Relaxed crystal structures

NbRu2Be (Fm-3m), relaxed in r2SCAN:
{"group": "Fm-3m", "cell": {"a": 6.001}, "sites": [["Nb", "4a", 0, 0, 0], ["Ru", "8c", 0.25, 0.25, 0.25], ["Be", "4b", 0.5, 0.5, 0.5]]}

ZrNbRu2 (Fm-3m), relaxed in r2SCAN:
{"group": "Fm-3m", "cell": {"a": 6.414}, "sites": [["Nb", "4a", 0, 0, 0], ["Ru", "8c", 0.25, 0.25, 0.25], ["Zr", "4b", 0.5, 0.5, 0.5]]}

ZrNbC2 (I41/amd), relaxed in r2SCAN:
{"group": "I4_1/amd", "origin": 1, "cell": {"a": 4.588, "c": 9.182}, "sites": [["Nb", "4a", 0, 0, 0], ["Zr", "4b", 0, 0, 0.5], ["C", "8e", 0, 0, 0.2473]]}

NbC (Fm-3m), no spin, relaxed in r2SCAN:
{"group": "Fm-3m", "cell": {"a": 4.482}, "sites": [["Nb", "4a", 0, 0, 0], ["C", "4b", 0.5, 0.5, 0.5]]}

NbVC2 (R-3m), relaxed in r2SCAN:
{"group": "R-3m", "cell": {"a": 3.069, "c": 14.879}, "sites": [["Nb", "3a", 0, 0, 0], ["V", "3b", 0, 0, 0.5], ["C", "6c", 0, 0, 0.245]]}

ZrNbOs2 (Fm-3m), relaxed in r2SCAN:
{"group": "Fm-3m", "cell": {"a": 6.44}, "sites": [["Nb", "4a", 0, 0, 0], ["Os", "8c", 0.25, 0.25, 0.25], ["Zr", "4b", 0.5, 0.5, 0.5]]}

TiNbC2 (P4/mmm), relaxed in r2SCAN:
{"group": "P4/mmm", "cell": {"a": 3.123, "c": 4.401}, "sites": [["Nb", "1a", 0, 0, 0], ["Ti", "1d", 0.5, 0.5, 0.5], ["C", "1c", 0.5, 0.5, 0], ["C", "1b", 0, 0, 0.5]]}

ScNbOs2 (Fm-3m), relaxed in r2SCAN:
{"group": "Fm-3m", "cell": {"a": 6.364}, "sites": [["Nb", "4a", 0, 0, 0], ["Os", "8c", 0.25, 0.25, 0.25], ["Sc", "4b", 0.5, 0.5, 0.5]]}

ZrNbRe2 (Fm-3m), relaxed in r2SCAN:
{"group": "Fm-3m", "cell": {"a": 6.473}, "sites": [["Nb", "4a", 0, 0, 0], ["Re", "8c", 0.25, 0.25, 0.25], ["Zr", "4b", 0.5, 0.5, 0.5]]}

LuNbOs2 (Fm-3m), no spin, relaxed in r2SCAN:
{"group": "Fm-3m", "cell": {"a": 6.472}, "sites": [["Nb", "4a", 0, 0, 0], ["Os", "8c", 0.25, 0.25, 0.25], ["Lu", "4b", 0.5, 0.5, 0.5]]}

TiNbC2 (R-3m), relaxed in r2SCAN:
{"group": "R-3m", "cell": {"a": 3.121, "c": 30.498}, "sites": [["Nb", "6c", 0, 0, 0.3761], ["Ti", "6c", 0, 0, 0.1264], ["C", "3a", 0, 0, 0], ["C", "3b", 0, 0, 0.5], ["C", "6c", 0, 0, 0.248]]}

ScNbC2 (P4/mmm), no spin, relaxed in r2SCAN:
{"group": "P4/mmm", "cell": {"a": 3.219, "c": 4.497}, "sites": [["Nb", "1a", 0, 0, 0], ["Sc", "1d", 0.5, 0.5, 0.5], ["C", "1c", 0.5, 0.5, 0], ["C", "1b", 0, 0, 0.5]]}

LuNbOs2 (P4/mmm), relaxed in r2SCAN:
{"group": "P4/mmm", "cell": {"a": 3.217, "c": 6.638}, "sites": [["Nb", "1a", 0, 0, 0], ["Lu", "1b", 0, 0, 0.5], ["Os", "2h", 0.5, 0.5, 0.2284]]}
